Relaxed crystal structures

GaTa4Se8 (F-43m), relaxed in PBE:
{"group": "F-43m", "cell": {"a": 10.499}, "sites": [["Ga", "4a", 0, 0, 0], ["Ta", "16e", 0.3978, 0.3978, 0.3978], ["Se", "16e", 0.1359, 0.1359, 0.1359], ["Se", "16e", 0.6354, 0.6354, 0.6354]]}

GaTa4Te4Se4 (F-43m), relaxed in PBE:
{"group": "F-43m", "cell": {"a": 11.016}, "sites": [["Ga", "4a", 0, 0, 0], ["Ta", "16e", 0.4025, 0.4025, 0.4025], ["Te", "16e", 0.137, 0.137, 0.137], ["Se", "16e", 0.6302, 0.6302, 0.6302]]}

GaTa4Te4S4 (F-43m), relaxed in PBE:
{"group": "F-43m", "cell": {"a": 10.955}, "sites": [["Ga", "4a", 0, 0, 0], ["Ta", "16e", 0.4035, 0.4035, 0.4035], ["Te", "16e", 0.1366, 0.1366, 0.1366], ["S", "16e", 0.6222, 0.6222, 0.6222]]}

CuZr4Se8 (F-43m), relaxed in PBE:
{"group": "F-43m", "cell": {"a": 10.907}, "sites": [["Cu", "4a", 0, 0, 0], ["Zr", "16e", 0.3782, 0.3782, 0.3782], ["Se", "16e", 0.1273, 0.1273, 0.1273], ["Se", "16e", 0.6248, 0.6248, 0.6248]]}

CuZr4S8 (F-43m), relaxed in PBE:
{"group": "F-43m", "cell": {"a": 10.444}, "sites": [["Cu", "4a", 0, 0, 0], ["Zr", "16e", 0.3773, 0.3773, 0.3773], ["S", "16e", 0.1274, 0.1274, 0.1274], ["S", "16e", 0.622, 0.622, 0.622]]}

CaZr4S8 (F-43m), relaxed in PBE:
{"group": "F-43m", "cell": {"a": 10.851}, "sites": [["Ca", "4a", 0, 0, 0], ["Zr", "16e", 0.3811, 0.3811, 0.3811], ["S", "16e", 0.1394, 0.1394, 0.1394], ["S", "16e", 0.6173, 0.6173, 0.6173]]}

NaZr4S8 (F-43m), relaxed in PBE:
{"group": "F-43m", "cell": {"a": 10.777}, "sites": [["Na", "4a", 0, 0, 0], ["Zr", "16e", 0.378, 0.378, 0.378], ["S", "16e", 0.1377, 0.1377, 0.1377], ["S", "16e", 0.6173, 0.6173, 0.6173]]}

KHf4S8 (F-43m), relaxed in PBE:
{"group": "F-43m", "cell": {"a": 10.923}, "sites": [["K", "4a", 0, 0, 0], ["Hf", "16e", 0.3784, 0.3784, 0.3784], ["S", "16e", 0.144, 0.144, 0.144], ["S", "16e", 0.615, 0.615, 0.615]]}

Ta5Te4S4 (F-43m), relaxed in PBE:
{"group": "F-43m", "cell": {"a": 11.07}, "sites": [["Ta", "4a", 0, 0, 0], ["Ta", "16e", 0.4059, 0.4059, 0.4059], ["Te", "16e", 0.1379, 0.1379, 0.1379], ["S", "16e", 0.6222, 0.6222, 0.6222]]}

InHf4S8 (F-43m), relaxed in PBE:
{"group": "F-43m", "cell": {"a": 10.63}, "sites": [["In", "4a", 0, 0, 0], ["Hf", "16e", 0.3832, 0.3832, 0.3832], ["S", "16e", 0.1375, 0.1375, 0.1375], ["S", "16e", 0.6215, 0.6215, 0.6215]]}

YTa4Se4S4 (F-43m), relaxed in PBE:
{"group": "F-43m", "cell": {"a": 10.65}, "sites": [["Y", "4a", 0, 0, 0], ["Ta", "16e", 0.3996, 0.3996, 0.3996], ["Se", "16e", 0.1432, 0.1432, 0.1432], ["S", "16e", 0.6255, 0.6255, 0.6255]]}

NaHf4S8 (F-43m), relaxed in PBE:
{"group": "F-43m", "cell": {"a": 10.691}, "sites": [["Na", "4a", 0, 0, 0], ["Hf", "16e", 0.3782, 0.3782, 0.3782], ["S", "16e", 0.1377, 0.1377, 0.1377], ["S", "16e", 0.6179, 0.6179, 0.6179]]}

NaZr4S8 (P-3m1), no spin, relaxed in PBE:
{"group": "P-3m1", "cell": {"a": 7.309, "c": 7.232}, "sites": [["Na", "1b", 0, 0, 0.5], ["Zr", "1a", 0, 0, 0], ["Zr", "3e", 0.5, 0, 0], ["S", "2d", "1/3", "2/3", 0.7973], ["S", "6i", 0.1664, 0.8336, 0.2072]]}
